Relaxed structures: F-43m ZnTe(110) on I-42d CuAlSe2(101)

4 cells of ZnTe(110) on 3 of CuAlSe2(101), with [1-11] along [1-3-1]; the film is strained by +1.4% and −2.8% in the plane and +0.1% along its normal. The learned potential PET-MAD placed the film on the substrate, for up to three pairs of terminations. DFT then relaxed up to 6 Å on each side of the interface, with the rest of the substrate held and the rest of the film rigid, and the same atoms of each slab alone.

The strained slab of F-43m ZnTe(110) alone (36 Te and 36 Zn atoms), relaxed in r2SCAN+rVV10:
72
Lattice="8.3629 6.1718 0 -8.3629 6.1718 0 0 0 30.72" pbc="T T F"
Te -6.103 5.255 6.555
Te -1.923 5.255 6.557
Te 2.259 5.255 6.556
Te 6.442 5.256 6.556
Zn 0.168 0.347 7.309
Zn -4.014 6.518 7.309
Zn 0.167 6.518 7.31
Zn 4.349 6.518 7.31
Zn -1.917 3.924 8.819
Zn 2.264 3.925 8.819
Zn -1.918 10.097 8.818
Zn 2.264 10.097 8.818
Te 0.173 2.339 8.937
Te -4.009 8.511 8.937
Te 0.172 8.511 8.937
Te 4.355 8.511 8.937
Te -6.096 5.398 11.034
Te -1.916 5.398 11.035
Te 2.264 5.398 11.035
Te 6.447 5.399 11.035
Zn 0.176 0.806 11.083
Zn -4.006 6.978 11.082
Zn 0.175 6.978 11.083
Zn 4.356 6.978 11.083
Te 0.174 2.334 13.205
Zn -1.916 3.907 13.205
Zn 2.265 3.907 13.205
Te -4.007 8.506 13.205
Te 0.174 8.506 13.205
Te 4.356 8.506 13.205
Zn -1.916 10.079 13.205
Zn 2.265 10.079 13.205
Zn 0.174 0.821 15.359
Te -6.098 5.42 15.359
Te -1.916 5.42 15.359
Te 2.265 5.42 15.359
Te 6.447 5.42 15.359
Zn -4.007 6.993 15.359
Zn 0.174 6.993 15.359
Zn 4.356 6.993 15.359
Te 0.174 2.334 17.513
Zn -1.916 3.907 17.513
Zn 2.265 3.907 17.513
Te -4.007 8.506 17.513
Te 0.174 8.506 17.513
Te 4.356 8.506 17.513
Zn -1.916 10.079 17.513
Zn 2.265 10.079 17.513
Zn 0.175 0.804 19.634
Zn -4.006 6.976 19.634
Zn 0.175 6.976 19.634
Zn 4.357 6.976 19.634
Te -6.098 5.395 19.688
Te -1.916 5.395 19.688
Te 2.265 5.395 19.688
Te 6.447 5.395 19.688
Te 0.173 2.336 21.784
Te -4.008 8.508 21.784
Te 0.173 8.508 21.784
Te 4.355 8.508 21.784
Zn -1.917 3.921 21.902
Zn 2.264 3.921 21.902
Zn -1.917 10.093 21.902
Zn 2.264 10.093 21.902
Zn 0.168 0.34 23.41
Zn -4.014 6.512 23.41
Zn 0.168 6.512 23.41
Zn 4.349 6.512 23.41
Te -6.104 5.25 24.165
Te -1.922 5.25 24.165
Te 2.259 5.25 24.165
Te 6.441 5.25 24.165

The interface (30 Al, 30 Cu, 60 Se, 36 Te and 36 Zn atoms), relaxed in r2SCAN+rVV10:
192
Lattice="8.3629 6.1718 0 -8.3629 6.1718 0 0 0 57.6" pbc="T T F"
Se -1.771 1.655 7.266
Se -4.559 7.827 7.266
Se 1.016 7.827 7.266
Cu -0.116 0.36 8.051
Cu -2.904 6.532 8.051
Cu 2.671 6.532 8.051
Cu -0.342 2.908 8.603
Cu -3.129 9.079 8.603
Cu 2.446 9.079 8.603
Se -6.841 5.214 8.891
Se -1.266 5.214 8.891
Se 4.31 5.214 8.891
Al -5.476 7.189 9.344
Al 0.099 7.189 9.344
Al 5.674 7.189 9.344
Se 1.459 2.843 10.105
Se -1.329 9.015 10.105
Se 4.247 9.015 10.105
Al -2.781 4.758 10.697
Al 2.794 4.758 10.697
Al 0.006 10.93 10.697
Se -4.184 6.59 11.315
Se 1.391 6.591 11.315
Se 6.966 6.59 11.315
Cu 0 2.277 11.933
Cu -2.788 8.448 11.933
Cu 2.787 8.448 11.933
Se -1.405 4.128 12.562
Se 4.17 4.128 12.562
Se 1.382 10.3 12.562
Cu -5.575 5.986 13.184
Cu 0 5.986 13.184
Cu 5.575 5.986 13.184
Se 1.394 1.677 13.816
Se -1.394 7.849 13.816
Se 4.181 7.849 13.816
Al -2.788 3.53 14.427
Al 2.788 3.53 14.427
Al 0 9.701 14.427
Se -4.17 5.387 15.049
Se 1.405 5.387 15.049
Se 6.98 5.387 15.049
Al 0 1.073 15.671
Al -2.788 7.245 15.671
Al 2.788 7.245 15.671
Se -1.394 2.926 16.282
Se -4.181 9.098 16.282
Se 1.394 9.098 16.282
Cu -5.575 4.789 16.915
Cu 0 4.789 16.915
Cu 5.575 4.789 16.915
Se -6.981 6.646 17.536
Se -1.405 6.646 17.536
Se 4.17 6.646 17.536
Cu -2.788 2.333 18.158
Cu 2.788 2.333 18.158
Cu 0 8.504 18.158
Se -4.181 4.195 18.79
Se 1.394 4.195 18.79
Se -1.394 10.367 18.79
Al -2.788 6.048 19.402
Al 2.788 6.048 19.402
Al 0 12.22 19.402
Se -1.382 1.734 20.023
Se -4.17 7.906 20.023
Se 1.405 7.906 20.023
Al 0 3.592 20.645
Al -2.788 9.763 20.645
Al 2.788 9.763 20.645
Se -6.969 5.444 21.257
Se -1.394 5.444 21.257
Se 4.181 5.444 21.257
Cu -5.575 7.307 21.889
Cu 0 7.307 21.889
Cu 5.575 7.307 21.889
Se 1.382 2.993 22.51
Se -1.405 9.165 22.51
Se 4.17 9.165 22.51
Cu -2.788 4.851 23.132
Cu 2.788 4.851 23.132
Cu 0 11.023 23.132
Se -4.181 6.714 23.764
Se 1.394 6.714 23.764
Se 6.969 6.714 23.764
Al 0 2.394 24.376
Al -2.788 8.566 24.376
Al 2.788 8.566 24.376
Se -1.382 4.252 24.997
Se 4.193 4.252 24.997
Se 1.405 10.424 24.997
Al -5.575 6.11 25.619
Al 0 6.11 25.619
Al 5.575 6.11 25.619
Se -1.361 8 26.207
Se 4.178 7.967 26.239
Se 1.401 1.788 26.251
Cu -2.771 3.637 26.866
Cu 2.794 3.652 26.863
Cu 0.153 9.762 26.974
Se 7.016 5.457 27.423
Se 1.443 5.56 27.443
Se -4.229 5.465 27.478
Cu -2.923 7.417 27.919
Cu 0.022 1.125 28.126
Cu 2.783 7.442 28.15
Se -1.286 3.073 28.67
Se 4.178 3.127 28.765
Se 1.385 9.214 28.997
Al -0.019 5.04 29.248
Al 5.635 5.011 29.318
Al -5.51 4.919 29.431
Se -1.534 6.769 29.744
Se 4.298 6.85 29.93
Se -6.938 6.764 30.05
Al -2.653 2.507 30.527
Al 2.717 2.617 30.575
Al -0.405 8.663 30.611
Se -3.995 4.393 31.23
Se 1.246 4.4 31.163
Se -1.472 10.66 31.233
Zn -7.327 6.491 32.618
Te -1.173 1.787 32.764
Zn -3.023 6.097 32.781
Te 3.063 7.728 33.014
Te -5.018 7.837 32.97
Te -0.792 7.498 33.054
Zn 1.298 5.911 33.151
Zn 5.203 6.41 33.381
Te 1.082 10.981 34.816
Zn -0.849 9.226 35.036
Zn -1.104 3.104 35.092
Te -3.147 4.689 35.066
Zn 3.102 9.268 35.065
Zn 3.255 3.067 35.212
Te 5.361 4.578 35.163
Te 1.099 4.487 35.264
Zn -7.286 6.115 37.148
Te -1.004 1.549 37.219
Zn -3.034 6.154 37.235
Te -0.958 7.755 37.231
Te 3.185 7.765 37.242
Zn 1.119 6.178 37.273
Zn 5.268 6.17 37.261
Te -5.16 7.665 37.282
Zn -0.986 3.07 39.389
Zn 3.195 3.07 39.389
Te -3.077 4.643 39.389
Te 1.105 4.643 39.389
Te 5.286 4.643 39.389
Zn -0.986 9.242 39.389
Zn 3.195 9.242 39.389
Te 1.105 10.815 39.389
Te -0.986 1.557 41.543
Zn -7.258 6.156 41.543
Zn -3.077 6.156 41.543
Zn 1.105 6.156 41.543
Zn 5.286 6.156 41.543
Te -5.167 7.729 41.543
Te -0.986 7.729 41.543
Te 3.195 7.729 41.543
Zn -0.986 3.07 43.697
Zn 3.195 3.07 43.697
Te -3.077 4.643 43.697
Te 1.105 4.643 43.697
Te 5.286 4.643 43.697
Zn -0.986 9.242 43.697
Zn 3.195 9.242 43.697
Te 1.105 10.815 43.697
Zn -7.257 6.173 45.818
Zn -3.076 6.173 45.818
Zn 1.106 6.173 45.818
Zn 5.287 6.173 45.818
Te -0.986 1.582 45.872
Te -5.168 7.754 45.872
Te -0.986 7.754 45.872
Te 3.196 7.754 45.872
Te -3.078 4.641 47.968
Te 1.103 4.641 47.968
Te 5.285 4.641 47.968
Te 1.103 10.813 47.968
Zn -0.987 3.056 48.086
Zn 3.195 3.056 48.086
Zn -0.987 9.227 48.086
Zn 3.195 9.227 48.086
Zn -7.265 6.637 49.594
Zn -3.083 6.637 49.594
Zn 1.098 6.637 49.594
Zn 5.279 6.637 49.594
Te -0.992 1.728 50.349
Te -5.173 7.899 50.349
Te -0.992 7.899 50.349
Te 3.19 7.899 50.349
